Relaxed crystal structures

Sr2NiN2 (I4/mmm), relaxed in r2SCAN:
{"group": "I4/mmm", "cell": {"a": 3.819, "c": 12.442}, "sites": [["Sr", "4e", 0, 0, 0.3515], ["Ni", "2a", 0, 0, 0], ["N", "4e", 0, 0, 0.14]]}

Li2VN2 (P42/nmc), relaxed in r2SCAN:
{"group": "P4_2/nmc", "origin": 1, "cell": {"a": 3.203, "c": 9.352}, "sites": [["Li", "4c", 0, 0, 0.2816], ["V", "2a", 0, 0, 0], ["N", "4d", 0, 0.5, 0.1091]]}

SrNi2N2 (I41/amd), relaxed in r2SCAN:
{"group": "I4_1/amd", "origin": 2, "cell": {"a": 5.572, "c": 9.81}, "sites": [["Sr", "4a", 0, 0.75, 0.125], ["Ni", "8d", 0, 0, 0.5], ["N", "8e", 0, 0.25, 0.6099]]}

Na2MnN2 (Ibam), relaxed in PBEsol:
{"group": "Ibam", "cell": {"a": 5.506, "b": 9.563, "c": 4.784}, "sites": [["Na", "8j", 0.1256, 0.3425, 0], ["Mn", "4a", 0, 0, 0.25], ["N", "8j", 0.1845, 0.0959, 0]]}

Na2MnN2 (Ibam), relaxed in r2SCAN:
{"group": "Ibam", "cell": {"a": 5.478, "b": 9.531, "c": 4.973}, "sites": [["Na", "8j", 0.12, 0.3432, 0], ["Mn", "4a", 0, 0, 0.25], ["N", "8j", 0.1819, 0.096, 0]]}

Na2FeN2 (Ibam), relaxed in PBEsol:
{"group": "Ibam", "cell": {"a": 5.535, "b": 9.521, "c": 4.73}, "sites": [["Na", "8j", 0.1288, 0.3439, 0], ["Fe", "4a", 0, 0, 0.25], ["N", "8j", 0.1885, 0.0964, 0]]}

Na2CrN2 (Ibam), relaxed in PBEsol:
{"group": "Ibam", "cell": {"a": 5.494, "b": 9.583, "c": 4.916}, "sites": [["Na", "8j", 0.12, 0.3408, 0], ["Cr", "4a", 0, 0, 0.25], ["N", "8j", 0.1835, 0.096, 0]]}

La2CoN2 (I4/mmm), relaxed in r2SCAN:
{"group": "I4/mmm", "cell": {"a": 3.792, "c": 11.984}, "sites": [["La", "4e", 0, 0, 0.3562], ["Co", "2a", 0, 0, 0], ["N", "4e", 0, 0, 0.1518]]}

Y2CoN2 (I4/mmm), relaxed in PBEsol:
{"group": "I4/mmm", "cell": {"a": 3.433, "c": 11.827}, "sites": [["Y", "4e", 0, 0, 0.3508], ["Co", "2a", 0, 0, 0], ["N", "4e", 0, 0, 0.1554]]}

La2NiN2 (I4/mmm), relaxed in r2SCAN:
{"group": "I4/mmm", "cell": {"a": 3.76, "c": 12.048}, "sites": [["La", "4e", 0, 0, 0.3538], ["Ni", "2a", 0, 0, 0], ["N", "4e", 0, 0, 0.1552]]}

Ac2CoN2 (I4/mmm), relaxed in PBEsol:
{"group": "I4/mmm", "cell": {"a": 3.886, "c": 12.166}, "sites": [["Ac", "4e", 0, 0, 0.3578], ["Co", "2a", 0, 0, 0], ["N", "4e", 0, 0, 0.1497]]}

Ac2CoN2 (I4/mmm), relaxed in r2SCAN:
{"group": "I4/mmm", "cell": {"a": 3.941, "c": 12.302}, "sites": [["Ac", "4e", 0, 0, 0.3576], ["Co", "2a", 0, 0, 0], ["N", "4e", 0, 0, 0.1489]]}
